Relaxed crystal structures

Li5GaS4 (P21/m), relaxed in PBE:
{"group": "P2_1/m", "cell": {"a": 6.928, "b": 7.833, "c": 6.274, "beta": 89.04}, "sites": [["Ga", "2e", 0.8279, 0.25, 0.6279], ["Li", "2e", 0.8336, 0.75, 0.6563], ["Li", "4f", 0.3334, 0.0137, 0.6455], ["Li", "2a", 0, 0, 0], ["Li", "2e", 0.5455, 0.25, 0.0076], ["S", "2e", 0.8283, 0.25, 0.2586], ["S", "2e", 0.8644, 0.75, 0.2471], ["S", "4f", 0.3329, 0.5126, 0.2432]]}

Li2GaAlS4 (Pc), relaxed in PBE:
{"group": "Pn", "cell": {"a": 6.271, "b": 6.571, "c": 7.919, "beta": 89.89}, "sites": [["Li", "2a", 0, 0.8353, 0.6226], ["Li", "2a", 0.4991, 0.6633, 0.3774], ["Ga", "2a", 0.0034, 0.8237, 0.1264], ["Al", "2a", 0.5031, 0.6767, 0.8742], ["S", "2a", 0.372, 0.8152, 0.115], ["S", "2a", 0.8664, 0.6843, 0.8837], ["S", "2a", 0.3905, 0.8419, 0.638], ["S", "2a", 0.8896, 0.6526, 0.3643]]}

CsGaS2 (C2/c), relaxed in PBE:
{"group": "C2/c", "cell": {"a": 7.744, "b": 12.4, "c": 5.988, "beta": 112.77}, "sites": [["Cs", "4e", 0, 0.3561, 0.25], ["Ga", "4e", 0, 0.9961, 0.25], ["S", "8f", 0.1771, 0.0986, 0.0949]]}

Cs2Li3GaS4 (C222), relaxed in PBE:
{"group": "C222", "cell": {"a": 5.884, "b": 14.109, "c": 5.879}, "sites": [["Ga", "2a", 0, 0, 0], ["Li", "2b", 0, 0.5, 0], ["Li", "2c", 0.5, 0, 0.5], ["Li", "2d", 0, 0, 0.5], ["Cs", "4k", 0.25, 0.25, 0.749], ["S", "8l", 0.2347, 0.0902, 0.2345]]}

Li2GaAlS4 (I-4), relaxed in PBE:
{"group": "I-4", "cell": {"a": 5.607, "c": 10.337}, "sites": [["Li", "2a", 0, 0, 0], ["Ga", "2b", 0, 0, 0.5], ["Li", "2c", 0, 0.5, 0.25], ["Al", "2d", 0, 0.5, 0.75], ["S", "8g", 0.2732, 0.2479, 0.1266]]}

CsGaSiS4 (I222), relaxed in PBE:
{"group": "I222", "cell": {"a": 5.874, "b": 8.781, "c": 8.88}, "sites": [["Cs", "2a", 0, 0, 0], ["Ga", "2d", 0, 0.5, 0], ["Si", "2c", 0, 0, 0.5], ["S", "8k", 0.2307, 0.1349, 0.3664]]}

Na2GaAlS4 (Pc), relaxed in PBE:
{"group": "Pn", "cell": {"a": 6.455, "b": 6.633, "c": 8.91, "beta": 89.87}, "sites": [["Na", "2a", 0, 0.8197, 0.622], ["Na", "2a", 0.4971, 0.6786, 0.384], ["Ga", "2a", 0.0193, 0.8112, 0.1296], ["Al", "2a", 0.5191, 0.6888, 0.8773], ["S", "2a", 0.3737, 0.7829, 0.098], ["S", "2a", 0.868, 0.7181, 0.9069], ["S", "2a", 0.4292, 0.8533, 0.6635], ["S", "2a", 0.926, 0.6406, 0.3445]]}

LiBe2GaS4 (Pc), relaxed in PBE:
{"group": "Pn", "cell": {"a": 5.961, "b": 6.288, "c": 7.288, "beta": 89.9}, "sites": [["Li", "2a", 0, 0.8398, 0.6226], ["Ga", "2a", 0.5011, 0.661, 0.3761], ["Be", "2a", -0.0001, 0.8209, 0.1242], ["Be", "2a", 0.501, 0.6666, 0.873], ["S", "2a", 0.3565, 0.8081, 0.1106], ["S", "2a", 0.8574, 0.6772, 0.8915], ["S", "2a", 0.4, 0.8511, 0.6375], ["S", "2a", 0.8884, 0.652, 0.3564]]}

Li5Ga2Al3S10 (C2), relaxed in PBE:
{"group": "C2", "cell": {"a": 5.546, "b": 25.854, "c": 5.633, "beta": 90}, "sites": [["Al", "2a", 0, 0, 0], ["Li", "2b", 0, 0.4998, 0.5], ["Ga", "2a", 0, 0.599, 0], ["Li", "2b", 0, 0.1023, 0.5], ["Al", "2b", 0, 0.6999, 0.5], ["Li", "2a", 0, 0.2006, 0], ["Ga", "2b", 0, 0.3008, 0.5], ["Li", "2a", 0, 0.8001, 0], ["Al", "2a", 0, 0.4016, 0], ["Li", "2b", 0, 0.8989, 0.5], ["S", "4c", 0.2409, 0.0501, 0.2334], ["S", "4c", 0.7261, 0.1508, 0.2496], ["S", "4c", 0.252, 0.2497, 0.2743], ["S", "4c", 0.7735, 0.3513, 0.2459], ["S", "4c", 0.2563, 0.4497, 0.2295]]}
